Relaxed point defects in ScRhO3 (P21/c)

Each is one defect in a periodic cell, named by the atoms that it adds and removes. Nearby atoms may have rearranged, and its site needn't be the most stable one. Unless it was free, the lattice is the bulk crystal's, which may come from another functional.

O in place of one Sc atom (O49Rh16Sc15, charge -1, atomic moments summing to 1.9 μB), loosely relaxed in r2SCAN:
80
Lattice="7.0339 0 -7.5146 7.4658 -7.4504 0.0003 -7.4658 -7.4504 -0.0003" pbc="T T T"
Rh 7.006 -14.878 -7.478
Rh 7.014 -7.456 -7.499
Rh 3.305 -7.446 -7.513
Rh 10.775 -7.416 -7.477
O 6.223 -12.997 -7.174
O 8.89 -11.942 -7.178
O 6.23 -5.569 -7.248
O 8.89 -4.469 -7.174
O 3.057 -9.301 -6.692
O 10.559 -9.31 -6.704
O 1.413 -7.179 -6.707
O 8.865 -7.154 -6.689
Sc 5.033 -9.422 -5.875
Sc 5.049 -1.954 -5.905
Sc 1.194 -9.232 -5.802
Sc 8.679 -9.22 -5.846
O 4.159 -11.496 -5.675
O 3.745 -6.755 -5.656
O 4.221 -4.058 -5.691
O 6.855 -10.432 -5.642
O -1.109 -7.813 -5.597
O 6.357 -7.795 -5.597
O 11.202 -6.722 -5.619
O 6.829 -3.003 -5.61
Sc 1.906 -5.544 -5.456
Sc 9.364 -5.505 -5.43
Sc 5.49 -5.709 -5.328
Sc 5.464 -13.09 -5.203
O 0.034 -5.611 -4.589
O 7.478 -5.606 -4.564
O 1.711 -3.448 -4.602
O 1.671 -10.882 -4.518
O 1.668 -8.184 -4.088
O 9.131 -8.196 -4.111
O 4.266 -9.299 -4.042
O 4.33 -1.862 -4.022
Rh 7.289 -11.147 -3.806
Rh -0.221 -7.495 -3.77
Rh 7.229 -7.499 -3.754
Rh 3.531 -3.732 -3.765
Rh 3.541 -11.142 -3.744
Rh 3.529 -7.468 -3.711
Rh 7.243 -3.74 -3.742
Rh 3.511 -0.025 -3.745
O 2.731 -13.063 -3.485
O 2.732 -5.59 -3.499
O -2.086 -6.85 -3.373
O 5.388 -6.706 -3.408
O 5.437 -11.776 -3.331
O 7.163 -9.36 -3.083
O -0.405 -9.334 -2.904
O 5.356 -4.007 -2.93
Sc 1.627 -9.222 -2.184
Sc 1.556 -1.765 -2.144
Sc -2.3 -9.383 -2.046
O 0.178 -11.944 -1.901
O 2.799 -10.875 -1.856
O 8.121 -7.136 -1.89
O 0.41 -6.942 -1.91
O 0.231 -4.4 -1.926
O 2.84 -3.406 -1.865
O -4.14 -8.201 -1.839
O 2.954 -7.751 -1.775
Sc -1.542 -5.706 -1.746
Sc 5.834 -5.694 -1.661
Sc 1.971 -12.954 -1.593
Sc 1.985 -5.587 -1.591
O 5.452 -9.657 -1.531
O -3.483 -5.593 -0.857
O -1.853 -7.745 -0.773
O 3.966 -5.552 -0.787
O 5.593 -7.635 -0.689
O -1.884 -3.06 -0.43
O -1.863 -10.424 -0.331
O 0.809 -9.316 -0.297
O 0.775 -1.857 -0.253
Rh -3.742 -11.159 -0.006
Rh 0.002 -11.177 -0.007
Rh 3.706 -11.188 -0.036
Rh 0.017 -3.718 -0.017

O in place of one Sc atom (O49Rh16Sc15, charge -3), loosely relaxed in r2SCAN:
80
Lattice="7.0339 0 -7.5146 7.4658 -7.4504 0.0003 -7.4658 -7.4504 -0.0003" pbc="T T T"
Rh 7.009 -14.847 -7.487
Rh 10.781 -7.396 -7.477
Rh 3.293 -3.737 -7.508
O 6.204 -5.58 -7.264
O 6.216 -12.973 -7.181
O 8.853 -11.945 -7.187
O 8.899 -4.473 -7.187
O 3.053 -9.299 -6.701
O 10.537 -9.293 -6.681
O 1.435 -7.177 -6.711
O 8.852 -7.148 -6.687
Sc 5.048 -1.893 -5.954
Sc 5.034 -9.427 -5.86
Sc 1.186 -9.228 -5.819
Sc 8.655 -9.213 -5.822
O 4.143 -11.5 -5.692
O 6.849 -10.448 -5.655
O 3.754 -6.748 -5.674
O 4.237 -4.051 -5.664
O -1.103 -7.785 -5.606
O 6.37 -7.798 -5.621
O 11.211 -6.711 -5.619
O 6.814 -2.971 -5.606
Sc 1.923 -5.519 -5.478
Sc 9.367 -5.494 -5.445
Sc 5.498 -5.696 -5.334
Sc 5.479 -13.087 -5.209
O 0.059 -5.646 -4.617
O 7.474 -5.554 -4.608
O 1.73 -3.435 -4.617
O 1.655 -10.872 -4.537
O 4.254 -9.297 -4.065
O 1.678 -8.191 -4.099
O 9.16 -8.173 -4.123
O 4.343 -1.855 -4.039
Rh 7.301 -11.182 -3.835
Rh -0.209 -7.501 -3.779
Rh 7.272 -7.468 -3.792
Rh 3.536 -3.718 -3.759
Rh 3.528 -11.143 -3.746
Rh 3.536 -7.455 -3.723
Rh 7.23 -3.721 -3.749
Rh 3.523 -0.02 -3.746
O 2.721 -13.062 -3.487
O 2.732 -5.578 -3.506
O 5.413 -11.835 -3.432
O -2.064 -6.864 -3.369
O 5.401 -6.697 -3.442
O 7.189 -9.334 -3.106
O -0.401 -9.329 -2.89
O 5.353 -3.999 -2.911
Sc 1.635 -9.191 -2.174
Sc 1.483 -1.773 -2.161
Sc -2.306 -9.374 -2.061
O 0.165 -11.946 -1.917
O 2.769 -10.875 -1.856
O -4.151 -8.215 -1.854
O 8.131 -7.11 -1.903
O 0.473 -6.992 -1.929
O 0.212 -4.434 -1.931
O 2.808 -3.41 -1.873
O 2.979 -7.741 -1.78
Sc -1.57 -5.664 -1.772
Sc 5.846 -5.743 -1.665
Sc 1.965 -12.922 -1.589
O 5.438 -9.969 -1.622
Sc 1.984 -5.577 -1.592
O -3.484 -5.588 -0.856
O -1.848 -7.72 -0.816
O 3.974 -5.542 -0.802
O 5.6 -7.618 -0.702
O -1.873 -10.384 -0.335
O 0.814 -9.309 -0.292
O -1.901 -3 -0.323
O 0.753 -1.852 -0.245
Rh -0.014 -11.167 -0.024
Rh -3.723 -7.45 -0.018
Rh -0.022 -7.451 -0.004
Rh -0.029 -3.725 -0.01
Rh 3.72 -3.7 -0.023

O in place of one Sc atom (O49Rh16Sc15, charge -2, atomic moments summing to 0.9 μB), loosely relaxed in r2SCAN:
80
Lattice="7.0339 0 -7.5146 7.4658 -7.4504 0.0003 -7.4658 -7.4504 -0.0003" pbc="T T T"
Rh 7.003 -14.875 -7.476
Rh 7.013 -7.456 -7.509
Rh 10.765 -7.405 -7.469
O 6.225 -5.575 -7.252
O 6.217 -12.994 -7.174
O 8.874 -11.953 -7.182
O 8.895 -4.47 -7.176
O 3.06 -9.302 -6.694
O 10.546 -9.308 -6.694
O 1.417 -7.181 -6.71
O 8.856 -7.15 -6.685
Sc 5.039 -1.945 -5.916
Sc 5.035 -9.427 -5.848
Sc 1.195 -9.231 -5.804
Sc 8.659 -9.218 -5.821
O 4.155 -11.496 -5.67
O 3.746 -6.758 -5.661
O 4.229 -4.061 -5.684
O 6.853 -10.453 -5.65
O -1.117 -7.813 -5.599
O 6.373 -7.802 -5.609
O 11.208 -6.709 -5.617
O 6.822 -2.989 -5.605
Sc 1.909 -5.537 -5.457
Sc 9.361 -5.502 -5.426
Sc 5.494 -5.716 -5.326
Sc 5.474 -13.079 -5.187
O 0.046 -5.65 -4.607
O 7.471 -5.566 -4.591
O 1.732 -3.445 -4.621
O 1.664 -10.877 -4.524
O 1.669 -8.192 -4.087
O 9.155 -8.179 -4.118
O 4.251 -9.298 -4.048
O 4.342 -1.857 -4.027
Rh 7.307 -11.179 -3.829
Rh -0.22 -7.506 -3.772
Rh 7.266 -7.478 -3.779
Rh 3.54 -3.728 -3.763
Rh 3.534 -11.145 -3.735
Rh 3.528 -7.459 -3.708
Rh 7.236 -3.728 -3.742
Rh 3.521 -0.019 -3.743
O 2.724 -13.065 -3.479
O 2.732 -5.582 -3.499
O -2.074 -6.849 -3.372
O 5.396 -6.707 -3.419
O 5.423 -11.775 -3.325
O 7.185 -9.346 -3.098
O -0.406 -9.334 -2.881
O 5.358 -4.006 -2.914
Sc 1.629 -9.225 -2.181
Sc 1.5 -1.788 -2.168
Sc -2.312 -9.383 -2.042
O 0.18 -11.949 -1.909
O 8.119 -7.127 -1.891
O 0.409 -6.936 -1.919
O 0.237 -4.398 -1.921
O 2.838 -3.41 -1.867
O 2.796 -10.877 -1.846
O -4.154 -8.21 -1.848
O 2.946 -7.748 -1.771
Sc -1.536 -5.691 -1.759
Sc 5.845 -5.716 -1.669
Sc 1.966 -12.964 -1.586
Sc 1.985 -5.581 -1.592
O 5.498 -9.658 -1.48
O -3.484 -5.596 -0.858
O -1.854 -7.739 -0.789
O 3.971 -5.55 -0.79
O 5.584 -7.63 -0.683
O -1.897 -3.088 -0.403
O -1.865 -10.413 -0.325
O 0.814 -9.317 -0.293
O 0.771 -1.859 -0.245
Rh -3.741 -11.156 -0.008
Rh -0.004 -11.179 -0.014
Rh 3.697 -11.197 -0.021
Rh -3.73 -7.452 -0.008
Rh 0.014 -3.723 -0.005

O in place of one Sc atom (O49Rh16Sc15, charge -4, atomic moments summing to 1 μB), loosely relaxed in r2SCAN:
80
Lattice="7.0339 0 -7.5146 7.4658 -7.4504 0.0003 -7.4658 -7.4504 -0.0003" pbc="T T T"
Rh 3.293 -7.465 -7.482
Rh 10.748 -7.482 -7.492
Rh 7.05 -7.444 -7.484
Rh 3.31 -3.736 -7.493
O 6.338 -13.057 -7.399
O 6.18 -5.6 -7.273
O 8.917 -11.946 -7.152
O 8.837 -4.516 -7.192
O 10.55 -9.343 -6.659
O 1.425 -7.179 -6.741
O 8.878 -7.184 -6.68
O 3.057 -9.311 -6.633
Sc 5.092 -9.401 -6.03
Sc 5.114 -1.919 -5.954
Sc 1.11 -9.232 -5.812
Sc 8.67 -9.249 -5.829
O 11.158 -6.774 -5.675
O 3.723 -6.666 -5.671
O 4.289 -4.031 -5.692
O 6.88 -10.382 -5.633
O -0.812 -8.028 -5.614
O 6.335 -7.753 -5.596
O 6.817 -3.091 -5.635
O 4.229 -11.42 -5.506
Sc 9.469 -5.512 -5.476
Sc 1.795 -5.55 -5.416
O 5.224 -12.391 -5.342
Sc 5.506 -5.662 -5.326
O 1.678 -10.89 -4.571
O 7.522 -5.594 -4.629
O 1.659 -3.478 -4.619
O 0.077 -5.619 -4.485
O 4.365 -9.266 -4.063
O 1.7 -8.168 -4.124
O 9.115 -8.201 -4.122
O 4.308 -1.866 -4.066
Rh 7.205 -11.204 -3.777
Rh 10.988 -7.466 -3.787
Rh -0.203 -7.446 -3.753
Rh 3.559 -7.437 -3.785
Rh 7.261 -7.431 -3.769
Rh 7.259 -3.752 -3.779
Rh 3.506 -3.732 -3.829
Rh 3.518 -11.122 -3.691
O 2.729 -13.047 -3.462
O 2.745 -5.607 -3.503
O 5.412 -6.661 -3.399
O -2.076 -7.075 -3.145
O 5.343 -3.964 -2.963
O -0.398 -9.346 -2.942
O 7.02 -9.298 -2.945
O 5.335 -11.402 -2.841
Sc 1.573 -9.193 -2.186
Sc 1.539 -1.745 -2.192
Sc 5.163 -9.364 -2.075
Sc -2.289 -9.319 -2.093
O 2.689 -3.422 -2.024
O 0.204 -11.903 -1.943
O 3.347 -8.201 -1.898
O 0.697 -7.121 -1.88
O 8.166 -7.108 -1.933
O 0.131 -4.501 -1.929
O 2.773 -10.839 -1.758
O -4.147 -8.225 -1.818
Sc -1.669 -5.695 -1.756
Sc 1.953 -12.918 -1.569
Sc 5.78 -5.6 -1.625
Sc 1.95 -5.431 -1.622
O 5.623 -7.728 -0.789
O -3.51 -5.605 -0.834
O 3.892 -5.622 -0.83
O -1.838 -7.855 -0.631
O -1.859 -10.492 -0.379
O 0.816 -9.306 -0.273
O -1.873 -2.942 -0.332
O 0.806 -1.926 -0.288
Rh 0.025 -11.205 -0.006
Rh -7.436 -7.445 -0.025
Rh -0.033 -3.765 -0.026
Rh 3.691 -3.741 -0.004

O in place of one Rh atom (O49Rh15Sc16, charge +1), loosely relaxed in r2SCAN:
80
Lattice="7.0339 0 -7.5146 7.4658 -7.4504 0.0003 -7.4658 -7.4504 -0.0003" pbc="T T T"
Rh 14.428 -7.447 -7.475
Rh 3.304 -3.738 -7.508
O 6.294 -5.591 -7.254
O 6.195 -13.013 -7.237
O 8.897 -11.932 -7.164
O 8.898 -4.457 -7.162
O 3.036 -9.395 -6.726
O 10.554 -9.31 -6.712
O 8.903 -7.186 -6.682
O 1.162 -7.165 -6.565
Sc 5.026 -9.341 -6.002
Sc 5.07 -2.015 -5.915
Sc 8.664 -9.252 -5.811
Sc 1.214 -9.213 -5.848
O 4.179 -11.502 -5.675
O 11.149 -6.727 -5.669
O 4.196 -4.089 -5.665
O 6.817 -10.421 -5.618
O -1.202 -7.778 -5.59
O 6.395 -7.783 -5.646
O 3.684 -6.787 -5.631
O 6.86 -2.993 -5.608
Sc 1.871 -5.58 -5.47
Sc 5.461 -5.758 -5.385
Sc 9.328 -5.51 -5.434
Sc 5.46 -13.126 -5.323
O -0.02 -5.575 -4.579
O 7.448 -5.59 -4.584
O 1.679 -3.453 -4.55
O 1.673 -10.89 -4.521
O 4.311 -9.306 -4.051
O 1.666 -8.19 -4.102
O 9.131 -8.183 -4.089
O 4.309 -1.847 -4.02
Rh 3.521 -11.178 -3.761
Rh 7.25 -11.17 -3.771
Rh -0.213 -7.453 -3.763
Rh 3.516 -7.461 -3.774
Rh 7.253 -7.451 -3.76
Rh 3.521 -3.725 -3.76
Rh 7.254 -3.735 -3.753
Rh -3.942 -7.435 -3.742
O 2.724 -13.046 -3.47
O 2.729 -5.602 -3.496
O -2.09 -6.716 -3.416
O 5.375 -6.72 -3.428
O 5.367 -11.467 -2.998
O 5.361 -3.998 -2.967
O -0.405 -9.329 -2.943
O 7.054 -9.315 -2.936
Sc 1.579 -9.224 -2.197
Sc 5.173 -9.394 -2.086
Sc 1.563 -1.703 -2.135
Sc -2.283 -9.325 -2.046
O 0.217 -11.932 -1.902
O -4.11 -8.12 -1.897
O 0.77 -7.126 -1.932
O 8.111 -7.123 -1.871
O 0.181 -4.459 -1.913
O 2.84 -3.363 -1.857
O 2.854 -10.853 -1.847
O 3.355 -8.182 -1.848
Sc -1.628 -5.698 -1.674
Sc 5.835 -5.65 -1.706
Sc 1.97 -5.442 -1.601
Sc 2.002 -13.002 -1.522
O -1.598 -7.741 -0.942
O 5.604 -7.72 -0.834
O 3.949 -5.599 -0.805
O -3.462 -5.495 -0.817
O -1.856 -10.425 -0.353
O -1.862 -2.997 -0.357
O 0.842 -9.341 -0.281
O 0.743 -1.862 -0.264
O -3.775 -7.427 -0.054
Rh 0.003 -11.178 -0.001
Rh 0.079 -7.455 -0.041
Rh 3.736 -7.455 -0.002
Rh 0.001 -3.727 -0.003
Rh 3.731 -3.714 -0.015

O in place of one Rh atom (O49Rh15Sc16, charge -3), loosely relaxed in r2SCAN:
80
Lattice="7.0339 0 -7.5146 7.4658 -7.4504 0.0003 -7.4658 -7.4504 -0.0003" pbc="T T T"
Rh 3.363 -7.434 -7.502
Rh 7.037 -7.437 -7.48
O 6.299 -12.846 -7.331
O 6.167 -5.612 -7.253
O 8.896 -11.831 -7.172
O 8.921 -4.542 -7.193
O 13.227 -7.854 -7.144
O 1.474 -7.063 -6.897
O 3.054 -9.284 -6.66
O 10.585 -9.288 -6.711
O 8.825 -7.166 -6.586
Sc 5.036 -9.48 -5.921
Sc 1.046 -9.048 -5.926
Sc 5.173 -2.007 -5.925
Sc 8.724 -9.239 -5.808
Sc 5.696 -13.665 -5.672
O 4.18 -11.571 -5.673
O 3.711 -6.684 -5.659
O 11.149 -6.734 -5.678
O 4.209 -4.058 -5.672
O 6.872 -10.373 -5.613
O 6.247 -7.781 -5.631
O 6.853 -3.119 -5.643
Sc 1.855 -5.538 -5.507
Sc 9.413 -5.47 -5.42
O -0.785 -8.043 -5.296
Sc 5.485 -5.684 -5.332
O 1.673 -10.864 -4.594
O 0.007 -5.615 -4.58
O 7.486 -5.58 -4.612
O 1.691 -3.476 -4.589
O 1.661 -8.16 -4.073
O 9.111 -8.214 -4.081
O 4.291 -9.308 -4.034
O 4.314 -1.831 -4.033
Rh -0.181 -11.168 -3.764
Rh 3.504 -11.204 -3.774
Rh 7.245 -11.182 -3.786
Rh 7.226 -7.456 -3.817
Rh 3.52 -7.437 -3.769
Rh 10.958 -7.431 -3.752
Rh 3.53 -3.714 -3.767
Rh -0.164 -7.428 -3.576
O 2.726 -5.591 -3.535
O 2.67 -13.05 -3.405
O -2.1 -6.692 -3.449
O 5.381 -6.697 -3.409
O 5.352 -11.443 -2.962
O 6.973 -9.313 -2.948
O 5.392 -3.992 -2.932
O -0.422 -9.318 -2.838
Sc 1.576 -9.235 -2.173
Sc 5.08 -9.484 -2.094
Sc -2.357 -9.363 -2.068
O 7.946 -7.044 -1.982
Sc 1.428 -1.592 -2.047
O 0.306 -11.805 -1.908
O 3.311 -8.166 -1.888
O 0.181 -4.505 -1.949
O 2.834 -3.307 -1.888
O 2.943 -10.76 -1.846
O -4.192 -8.102 -1.833
O 0.801 -7.08 -1.783
Sc -1.652 -5.667 -1.736
Sc 6.025 -5.674 -1.693
Sc 2.02 -5.407 -1.625
Sc 1.861 -13.11 -1.406
O -1.795 -7.717 -0.876
O 5.407 -7.679 -0.856
O 3.997 -5.547 -0.873
O -3.523 -5.576 -0.835
O -1.822 -3.016 -0.367
O -1.873 -10.362 -0.347
O 0.884 -9.246 -0.254
O 0.859 -2.05 -0.264
Rh -3.738 -11.155 -0.003
Rh 0.014 -11.057 -0.017
Rh 3.609 -7.4 -0.038
Rh 0.027 -3.819 -0.02
Rh -3.707 -3.712 -0.006

O in place of one Rh atom (O49Rh15Sc16, charge -5), loosely relaxed in r2SCAN:
80
Lattice="7.0339 0 -7.5146 7.4658 -7.4504 0.0003 -7.4658 -7.4504 -0.0003" pbc="T T T"
Rh 14.441 -7.451 -7.499
Rh 3.331 -7.499 -7.388
O 6.291 -5.586 -7.272
O 8.916 -11.885 -7.169
O 6.164 -13.027 -7.137
O 8.917 -4.475 -7.092
O 10.645 -9.334 -6.821
O 8.935 -7.318 -6.764
O 1.385 -7.167 -6.73
O 3.063 -9.323 -6.517
Sc 8.751 -9.509 -6.066
Sc 5.089 -9.418 -6.026
Sc 1.119 -9.166 -5.836
Sc 5.017 -1.872 -5.809
O 4.235 -11.459 -5.714
O 6.251 -7.715 -5.661
O 11.357 -7.03 -5.745
O 4.28 -3.982 -5.687
O 6.846 -10.423 -5.64
O 3.724 -6.498 -5.64
O 6.841 -3.01 -5.643
O -0.972 -7.858 -5.543
Sc 1.824 -5.545 -5.44
Sc 5.576 -5.589 -5.346
Sc 5.298 -13.223 -5.13
Sc 9.543 -6.591 -4.827
O -0.07 -5.561 -4.604
O 7.564 -5.63 -4.558
O 1.707 -3.551 -4.612
O 8.729 -8.464 -4.412
O 1.642 -10.459 -4.25
O 1.733 -7.994 -4.22
O 4.499 -9.08 -4.089
O 4.223 -1.919 -4.017
Rh 3.577 -10.915 -3.871
Rh -0.206 -11.171 -3.767
Rh 7.264 -11.162 -3.775
Rh 7.079 -7.514 -3.792
Rh 3.566 -7.313 -3.783
Rh 3.521 -3.784 -3.761
O 2.984 -12.665 -3.695
Rh -0.143 -7.396 -3.73
O 5.365 -6.544 -3.4
O 2.631 -5.592 -3.449
O -2.018 -6.872 -3.303
O 5.368 -11.508 -3.117
O -0.387 -9.287 -2.974
O 2.437 -14.617 -2.882
O 6.992 -9.346 -2.876
O 5.373 -3.983 -2.942
Sc 1.624 -9.225 -2.391
Sc 1.7 -1.464 -2.314
Sc -2.322 -9.26 -2.183
Sc 5.118 -9.408 -2.077
Sc 2.099 -12.978 -1.875
O 0.277 -11.841 -1.925
O 2.973 -10.766 -1.879
O 3.338 -8.15 -1.95
O 0.759 -7.133 -1.889
O 7.756 -6.922 -1.879
O 0.132 -4.511 -1.937
O 2.719 -3.475 -1.921
Sc -1.682 -5.708 -1.716
Sc 5.937 -5.615 -1.656
Sc 1.948 -5.424 -1.473
O -4.013 -8.659 -1.384
O 5.605 -7.729 -0.852
O 3.981 -5.57 -0.864
O -3.527 -5.647 -0.823
O -1.819 -7.711 -0.729
O -1.868 -10.417 -0.428
O 0.791 -9.372 -0.421
O -1.815 -3.008 -0.394
O 0.814 -1.847 -0.338
Rh 3.758 -7.452 -0.101
Rh -0.021 -11.191 -0.03
Rh 0.04 -7.482 -0.009
Rh -3.664 -3.757 -0.03
Rh 0.052 -3.72 -0.035
Rh 3.701 -3.713 -0.009

Sc in place of one O atom (O47Rh16Sc17, charge +1), loosely relaxed in r2SCAN:
80
Lattice="7.0339 0 -7.5146 7.4658 -7.4504 0.0003 -7.4658 -7.4504 -0.0003" pbc="T T T"
Rh 7.024 -14.876 -7.496
Rh 3.293 -11.155 -7.497
Rh 7.055 -7.465 -7.466
Rh 6.996 -3.766 -7.469
O 6.23 -12.997 -7.226
O 8.839 -11.885 -7.18
Rh 6.959 -11.076 -7.234
O 6.182 -5.612 -7.173
O 8.883 -4.493 -7.197
O 2.917 -9.28 -6.752
O 10.598 -9.249 -6.762
O 1.384 -7.142 -6.713
O 8.896 -7.147 -6.738
Sc 4.869 -8.918 -6.418
Sc 5.086 -1.937 -5.98
Sc 8.759 -9.18 -5.877
Sc 1.095 -9.222 -5.768
O 3.889 -6.827 -5.726
O 11.184 -6.691 -5.692
O 4.214 -4.014 -5.701
O 4.326 -11.452 -5.592
O -1.048 -7.804 -5.574
O 6.791 -2.991 -5.606
O 6.67 -8.278 -5.51
Sc 1.902 -5.508 -5.505
Sc 9.337 -5.501 -5.461
Sc 5.528 -13.279 -5.364
Sc 5.48 -5.545 -5.266
O 1.886 -3.415 -4.891
O 1.638 -10.916 -4.65
O 7.468 -5.636 -4.611
Sc 6.103 -10.423 -4.54
O 0.122 -5.593 -4.504
O 4.378 -9.277 -4.112
O 1.696 -8.195 -4.076
O 9.156 -8.219 -4.059
O 4.346 -1.81 -4.073
Rh 3.529 -14.868 -3.772
Rh 3.456 -11.139 -3.772
Rh 3.561 -7.432 -3.781
Rh 7.245 -3.751 -3.8
Rh 3.556 -3.683 -3.818
Rh 7.301 -7.479 -3.712
Rh -0.165 -7.439 -3.718
O 2.698 -13.026 -3.495
O 2.759 -5.576 -3.532
Rh 0.53 -3.764 -3.503
O -2.053 -6.699 -3.381
O 5.421 -6.702 -3.439
O -0.417 -9.334 -2.95
O 5.358 -3.992 -2.95
O 5.237 -11.411 -2.94
O 7.053 -9.36 -2.913
Sc -2.28 -9.414 -2.134
Sc 1.52 -9.177 -2.129
O 0.155 -11.875 -1.983
Sc 5.081 -9.362 -1.973
Sc 1.582 -1.638 -2.042
O -4.096 -8.151 -1.897
O 3.325 -8.132 -1.883
O 0.695 -7.124 -1.853
O 8.134 -7.057 -1.865
O 2.832 -3.361 -1.852
O 2.798 -10.776 -1.849
O 0.061 -4.576 -1.768
Sc -1.72 -5.619 -1.674
Sc 5.896 -5.62 -1.702
Sc 1.866 -12.789 -1.613
Sc 1.999 -5.476 -1.575
O 5.627 -7.714 -0.791
O -3.583 -5.548 -0.824
O 3.989 -5.536 -0.844
O -1.875 -7.775 -0.724
O -1.875 -3.013 -0.356
O -1.893 -10.388 -0.337
O 0.771 -9.32 -0.223
O 0.73 -1.887 -0.226
Rh -3.84 -7.39 -0.059
Rh 3.692 -11.147 -0.004
Rh 3.745 -7.391 -0.041

Sc in place of one O atom (O47Rh16Sc17, charge +3), loosely relaxed in r2SCAN:
80
Lattice="7.0339 0 -7.5146 7.4658 -7.4504 0.0003 -7.4658 -7.4504 -0.0003" pbc="T T T"
Rh 7.032 -14.874 -7.494
Rh 3.314 -11.132 -7.499
Rh 7.076 -7.476 -7.486
Rh 10.785 -7.371 -7.512
Rh 7.043 -3.769 -7.476
Rh 7.034 -11.129 -7.313
O 6.251 -13.005 -7.215
O 8.886 -11.891 -7.159
O 6.23 -5.619 -7.178
O 8.924 -4.469 -7.159
O 2.917 -9.255 -6.771
O 10.625 -9.26 -6.742
O 8.894 -7.163 -6.707
O 1.389 -7.139 -6.719
Sc 4.855 -8.808 -6.602
Sc 8.814 -9.213 -5.854
Sc 5.107 -1.981 -5.949
Sc 1.11 -9.238 -5.766
O 3.899 -6.843 -5.728
O 11.197 -6.657 -5.667
O 4.128 -4.079 -5.682
O 4.346 -11.37 -5.626
O 6.633 -8.281 -5.557
O -1.036 -7.854 -5.58
O 6.795 -3.099 -5.572
Sc 2.017 -5.535 -5.509
Sc 9.326 -5.514 -5.437
Sc 5.531 -13.216 -5.336
Sc 5.491 -5.534 -5.257
O 1.778 -3.48 -4.671
O 1.67 -10.904 -4.558
Sc 5.872 -10.113 -4.627
O 0.151 -5.709 -4.616
O 7.474 -5.632 -4.547
O 1.675 -8.188 -4.079
O 9.14 -8.221 -4.065
O 4.316 -1.828 -4.076
O 4.243 -9.243 -3.975
Rh 3.525 -14.873 -3.77
Rh 3.495 -11.168 -3.763
Rh 0.08 -3.925 -3.779
Rh 3.533 -3.705 -3.765
Rh -0.194 -11.188 -3.72
Rh -0.182 -7.465 -3.723
Rh 7.276 -7.491 -3.727
Rh 3.519 -7.403 -3.749
O 2.727 -13.037 -3.493
O 2.741 -5.563 -3.507
O -2.058 -6.698 -3.385
O 5.4 -6.707 -3.434
O 5.406 -11.436 -3.028
O 7.008 -9.39 -2.965
O 5.37 -4.008 -2.963
O -0.424 -9.326 -2.917
Sc -2.311 -9.418 -2.169
Sc 1.543 -9.169 -2.139
Sc 1.538 -1.716 -2.097
O 2.852 -10.779 -1.858
Sc 5.066 -9.325 -1.905
O -4.164 -8.153 -1.901
O 0.676 -7.097 -1.864
O 8.091 -7.031 -1.893
O 0.17 -11.795 -1.849
O 3.295 -8.083 -1.839
O 0.212 -4.509 -1.8
O 2.838 -3.37 -1.847
Sc -1.636 -5.626 -1.673
Sc 5.884 -5.635 -1.689
Sc 1.908 -12.822 -1.623
Sc 2.034 -5.484 -1.559
O -3.547 -5.531 -0.864
O -1.866 -7.737 -0.798
O 5.626 -7.704 -0.765
O 4.016 -5.524 -0.806
O -1.853 -10.386 -0.368
O -1.846 -3.042 -0.351
O 0.83 -9.331 -0.211
O 0.745 -1.883 -0.233
Rh -3.868 -7.359 -0.094
Rh 3.714 -11.152 -0.014

Sc in place of one O atom (O47Rh16Sc17, charge -1), loosely relaxed in r2SCAN:
80
Lattice="7.0339 0 -7.5146 7.4658 -7.4504 0.0003 -7.4658 -7.4504 -0.0003" pbc="T T T"
Rh 3.298 -11.148 -7.467
Rh -0.453 -7.453 -7.454
Rh 7.029 -11.085 -7.356
Rh 7.017 -3.809 -7.446
O 6.236 -13.003 -7.237
O 8.862 -11.94 -7.186
O 6.2 -5.675 -7.13
O 8.91 -4.516 -7.147
O 2.848 -9.313 -6.78
O 10.578 -9.323 -6.742
Sc 4.537 -8.114 -6.721
O 8.964 -7.208 -6.68
O 1.242 -7.157 -6.393
Sc 5.065 -1.967 -6.001
Sc 8.736 -9.279 -5.842
Sc 1.095 -9.243 -5.738
O 6.559 -8.201 -5.66
O 11.254 -6.747 -5.73
O 4.142 -3.995 -5.671
O 4.195 -11.612 -5.625
O -1.098 -7.833 -5.561
O 6.78 -3.015 -5.583
O 3.88 -6.619 -5.544
Sc 9.442 -5.556 -5.474
Sc 1.946 -5.488 -5.454
Sc 5.58 -13.254 -5.34
Sc 5.742 -10.188 -5.345
Sc 5.531 -5.42 -5.196
O 1.683 -10.93 -4.58
O 0.077 -5.627 -4.564
O 7.541 -5.641 -4.631
O 1.691 -3.467 -4.624
O 4.355 -9.27 -4.097
O 9.195 -8.257 -4.087
O 1.745 -8.216 -4.057
O 4.405 -1.883 -4.074
Rh 3.52 -11.18 -3.761
Rh 7.278 -11.202 -3.821
Rh 7.311 -7.498 -3.776
Rh 7.284 -3.783 -3.789
Rh 3.614 -0.045 -3.827
Rh -0.139 -7.463 -3.723
Rh 3.595 -7.416 -3.714
Rh 3.511 -3.701 -3.746
O 2.784 -13.083 -3.527
O 2.741 -5.583 -3.46
O -2.017 -6.712 -3.402
O 5.468 -6.696 -3.446
O 5.363 -11.444 -2.965
O -0.35 -9.371 -2.956
O 7.069 -9.345 -2.951
O 5.366 -4.033 -2.961
Sc 1.61 -9.207 -2.178
Sc -2.176 -9.469 -2.077
Sc 5.196 -9.431 -2.068
Sc 1.584 -1.74 -2.136
O 0.14 -11.96 -2.004
O -3.922 -8.321 -2.04
O 2.836 -10.846 -1.869
O 3.401 -8.242 -1.862
O 0.829 -7.165 -1.904
O 8.159 -7.123 -1.899
O 2.819 -3.403 -1.821
Sc 1.895 -12.817 -1.687
Sc 5.883 -5.689 -1.677
O 0.161 -4.597 -1.739
Sc -1.691 -5.662 -1.637
Sc 1.984 -5.454 -1.56
O -1.623 -7.729 -0.966
O -3.614 -5.65 -0.862
O 5.664 -7.759 -0.848
O 4.008 -5.576 -0.816
Rh -4.509 -7.482 -0.36
O -1.867 -3.066 -0.37
O 0.896 -9.337 -0.268
O 0.733 -1.923 -0.242
O -1.882 -10.195 -0.062
Rh 3.692 -11.211 -0.03
Rh 0.13 -7.49 -0.028
Rh 3.781 -7.464 -0.037
